Relaxed structures: SrY2Te4

One point defect at a time was put into SrY2Te4: Y vacancy (site 1 of 2); Y vacancy (site 2 of 2). The perfect cell has 28 atoms. Its lattice was held, and the atoms relaxed.

SrY2Te4 (P2/m), relaxed in r2SCAN (VASP):
{"group": "P2/m", "cell": {"a": 7.578, "b": 4.464, "c": 8.067, "beta": 107.6}, "sites": [["Sr", "1a", 0, 0, 0], ["Te", "2m", 0.2424, 0, 0.7248], ["Te", "2n", 0.2641, 0.5, 0.2684], ["Y", "1f", 0, 0.5, 0.5], ["Y", "1g", 0.5, 0, 0.5]]}

A neutral Y vacancy (site 1 of 2) in SrY2Te4 (P2/m), 28-atom cell, spin-polarized, relaxed in r2SCAN (VASP):
{"group": "C2/m", "cell": {"a": 15.156, "b": 17.857, "c": 9.249, "beta": 123.76}, "sites": [["Sr", "8j", 0.2439, 0.3764, 0.9889], ["Te", "4i", 0.224, 0, 0.2366], ["Te", "4i", 0.2486, 0.5, 0.272], ["Te", "8j", 0.0031, 0.1222, 0.2646], ["Te", "8j", 0.0106, 0.3856, 0.3458], ["Te", "8j", 0.2477, 0.2562, 0.2667], ["Y", "2c", 0, 0, 0.5], ["Y", "4h", 0, 0.2366, 0.5], ["Y", "8j", 0.2451, 0.1221, 0.4797]]}

A neutral Y vacancy (site 1 of 2) in SrY2Te4 (P2/m), 28-atom cell, spin-polarized, relaxed in PBEsol (GPAW):
{"group": "C2/m", "cell": {"a": 14.867, "b": 17.529, "c": 9.104, "beta": 123.49}, "sites": [["Sr", "8j", 0.2422, 0.3761, 0.9885], ["Te", "4i", 0.2229, 0, 0.2351], ["Te", "4i", 0.2474, 0.5, 0.2707], ["Te", "8j", 0.002, 0.1219, 0.2602], ["Te", "8j", 0.0115, 0.3882, 0.3484], ["Te", "8j", 0.2469, 0.256, 0.2657], ["Y", "2c", 0, 0, 0.5], ["Y", "4h", 0, 0.2364, 0.5], ["Y", "8j", 0.2446, 0.1224, 0.4802]]}

A neutral Y vacancy (site 2 of 2) in SrY2Te4 (P2/m), 28-atom cell, spin-polarized, relaxed in r2SCAN (VASP):
{"group": "C2/m", "cell": {"a": 15.156, "b": 17.857, "c": 9.249, "beta": 123.76}, "sites": [["Sr", "2a", 0, 0, 0], ["Sr", "2b", 0, 0.5, 0], ["Sr", "4g", 0, 0.2496, 0], ["Te", "4i", 0.2405, 0.5, 0.7267], ["Te", "4i", 0.2419, 0, 0.7205], ["Te", "8j", 0.0037, 0.3749, 0.2718], ["Te", "8j", 0.0049, 0.1261, 0.2684], ["Te", "8j", 0.2413, 0.2489, 0.7253], ["Y", "2d", 0, 0.5, 0.5], ["Y", "4h", 0, 0.2444, 0.5], ["Y", "8j", 0.2468, 0.1243, 0.4962]]}

A neutral Y vacancy (site 2 of 2) in SrY2Te4 (P2/m), 28-atom cell, spin-polarized, relaxed in PBEsol (GPAW) (doubtful):
{"group": "C2/m", "cell": {"a": 14.867, "b": 17.529, "c": 9.104, "beta": 123.49}, "sites": [["Sr", "2a", 0, 0, 0], ["Sr", "2b", 0, 0.5, 0], ["Sr", "4g", 0, 0.2475, 0], ["Te", "4i", 0.2399, 0, 0.7204], ["Te", "4i", 0.2408, 0.5, 0.7294], ["Te", "8j", 0.0022, 0.3745, 0.2699], ["Te", "8j", 0.0032, 0.1238, 0.2708], ["Te", "8j", 0.2413, 0.2493, 0.7284], ["Y", "2d", 0, 0.5, 0.5], ["Y", "4h", 0, 0.2451, 0.5], ["Y", "8j", 0.2469, 0.1243, 0.4972]]}
